Relaxed structures: Pnna GeAsSe(001) on P-1 HfZrO4(001) [baddeleyite (001)]

1 cell of GeAsSe(001) on 2 of HfZrO4(001), with [100] along [100]; the film is strained by +2.0% and +0.5% in the plane and −1.0% along its normal. The learned potential PET-MAD placed the film on the substrate, for up to three pairs of terminations. DFT then relaxed up to 6 Å on each side of the interface, with the rest of the substrate held and the rest of the film rigid, and the same atoms of each slab alone.

The strained slab of Pnna GeAsSe(001) alone (16 As, 16 Ge and 16 Se atoms), relaxed in r2SCAN+rVV10:
48
Lattice="5.1182 0 0 0.0249 10.3871 0 0 0 34.56" pbc="T T F"
Se 4.706 3.868 6.79
Se 2.891 7.117 6.786
As 2.096 1.172 7.074
As 0.385 9.815 7.073
Ge 3.797 5.493 8.246
Ge 0.987 2.891 8.456
Ge 1.492 8.092 8.453
Ge 3.788 0.3 8.67
As 2.102 4.613 9.84
As 0.375 6.373 9.838
Se 4.688 1.936 10.122
Se 2.912 9.048 10.116
Se 2.163 1.87 12.718
Se 0.342 9.082 12.694
As 4.666 4.596 12.93
As 2.938 6.383 12.92
Ge 1.231 0.277 14.189
Ge 4.051 8.08 14.343
Ge 3.577 2.885 14.353
Ge 1.245 5.49 14.508
As 4.655 1.167 15.775
As 2.949 9.776 15.778
Se 2.162 3.897 15.987
Se 0.326 7.07 15.999
Se 4.711 3.888 18.553
Se 2.869 7.059 18.566
As 2.088 1.177 18.778
As 0.383 9.78 18.786
Ge 3.795 5.472 20.045
Ge 0.994 2.882 20.206
Ge 1.473 8.078 20.216
Ge 3.784 0.294 20.369
As 2.1 4.587 21.632
As 0.368 6.366 21.629
Se 4.713 1.875 21.859
Se 2.887 9.091 21.851
Se 2.124 1.91 24.438
Se 0.37 9.023 24.433
As 4.667 4.577 24.722
As 2.944 6.351 24.721
Ge 1.232 0.27 25.887
Ge 3.543 2.861 26.105
Ge 4.07 8.067 26.099
Ge 1.248 5.464 26.305
As 4.659 1.141 27.487
As 2.95 9.787 27.482
Se 2.157 3.856 27.775
Se 0.334 7.074 27.772

The interface (16 As, 16 Ge, 16 Hf, 64 O, 16 Se and 16 Zr atoms), relaxed in r2SCAN+rVV10:
144
Lattice="5.1182 0 0 0.0249 10.3871 0 0 0 57.6" pbc="T T F"
O 3.239 4.133 7.273
O 3.251 9.326 7.273
O 0.469 1.612 7.594
O 0.481 6.806 7.594
Hf 2.005 2.866 8.197
Hf 2.018 8.06 8.197
Zr 4.379 0.219 8.402
Zr 4.391 5.413 8.402
O 0.769 4.178 8.938
O 0.782 9.371 8.938
O 2.803 1.336 9.333
O 2.816 6.529 9.333
O 3.156 3.843 9.856
O 3.169 9.036 9.856
O 5.11 0.973 10.373
O 5.123 6.166 10.373
Zr 1.675 5.004 10.766
Zr 1.688 10.198 10.766
Hf 3.931 2.415 11.149
Hf 3.944 7.608 11.149
O 0.477 3.546 11.513
O 0.489 8.74 11.513
O 2.356 1.329 12.1
O 2.368 6.522 12.1
O 2.816 3.974 12.417
O 2.829 9.168 12.417
O 4.668 1.769 13.088
O 4.68 6.963 13.088
Hf 1.277 2.839 13.365
Hf 1.289 8.033 13.365
Zr 3.487 0.25 13.793
Zr 3.499 5.444 13.793
O 0.108 4.355 14.068
O 0.121 9.549 14.068
O 1.907 1.379 14.78
O 1.92 6.573 14.78
O 2.418 3.871 14.996
O 2.43 9.064 14.996
O 4.216 0.894 15.709
O 4.229 6.088 15.709
Zr 0.838 4.999 15.984
Zr 0.851 10.193 15.984
Hf 3.048 2.41 16.412
Hf 3.06 7.604 16.412
O 4.775 3.48 16.689
O 4.788 8.674 16.689
O 1.483 1.296 17.392
O 1.496 6.489 17.392
O 1.979 3.943 17.608
O 1.992 9.136 17.608
O 3.805 1.758 18.312
O 3.818 6.952 18.312
Hf 0.415 2.828 18.589
Hf 0.427 8.021 18.589
Zr 2.624 0.239 19.017
Zr 2.637 5.433 19.017
O 4.364 4.344 19.292
O 4.377 9.538 19.292
O 1.045 1.368 20.004
O 1.057 6.561 20.004
O 1.555 3.859 20.22
O 1.568 9.053 20.22
O 3.354 0.883 20.932
O 3.366 6.077 20.932
Zr 5.094 4.988 21.208
Zr 5.106 10.182 21.208
Hf 2.185 2.399 21.636
Hf 2.198 7.593 21.636
O 3.913 3.469 21.913
O 3.925 8.663 21.913
O 0.637 1.269 22.594
O 0.653 6.461 22.591
O 1.113 3.914 22.886
O 1.121 9.108 22.893
O 2.971 1.709 23.5
O 2.988 6.903 23.494
Hf 4.652 2.817 23.838
Hf 4.659 8.02 23.847
Zr 1.774 0.236 24.244
Zr 1.791 5.431 24.23
O 3.499 4.303 24.573
O 3.492 9.485 24.594
O 0.271 1.393 25.167
O 0.306 6.595 25.158
O 0.693 3.889 25.626
O 0.684 9.092 25.648
O 2.644 1.036 26.072
O 2.689 6.239 26.061
Zr 4.202 4.985 26.536
Zr 4.211 10.22 26.569
Hf 1.418 2.359 26.83
Hf 1.453 7.552 26.81
O 3.071 3.554 27.306
O 3.031 8.772 27.351
O 0.192 1.052 27.725
O 0.28 6.194 27.711
Se 1.021 4.005 29.434
Se 2.405 0.492 29.494
As 3.393 6.628 29.607
As 0.037 8.358 29.65
Ge 1.689 2.251 30.896
Ge 4.481 4.876 30.969
Ge 4.048 10.068 31.045
Ge 1.733 7.462 31.238
As 3.403 3.176 32.415
As 5.1 1.399 32.459
Se 0.755 5.84 32.662
Se 2.678 9.043 32.73
Se 3.36 5.867 35.252
Se 0.088 9.043 35.276
As 2.565 1.382 35.488
As 0.837 3.169 35.478
Ge 4.273 7.45 36.747
Ge 1.95 4.866 36.901
Ge 1.501 10.058 36.911
Ge 4.263 2.276 37.066
As 0.848 6.562 38.336
As 2.58 8.339 38.333
Se 0.062 0.683 38.545
Se 3.344 3.856 38.557
Se 2.61 0.674 41.111
Se 0.769 3.845 41.124
As 3.4 6.566 41.344
As 5.131 8.35 41.336
Ge 1.694 2.258 42.603
Ge 4.491 4.863 42.774
Ge 4.037 10.055 42.764
Ge 1.708 7.466 42.927
As 5.117 1.372 44.19
As 3.386 3.151 44.187
Se 0.786 5.877 44.409
Se 2.638 9.048 44.417
Se 3.388 5.808 46.991
Se 0.048 9.082 46.996
As 2.567 1.363 47.28
As 0.844 3.137 47.279
Ge 4.275 7.443 48.445
Ge 1.969 4.852 48.657
Ge 1.467 10.034 48.663
Ge 4.266 2.25 48.863
As 0.85 6.572 50.04
As 2.583 8.314 50.045
Se 0.056 0.642 50.333
Se 3.352 3.86 50.33
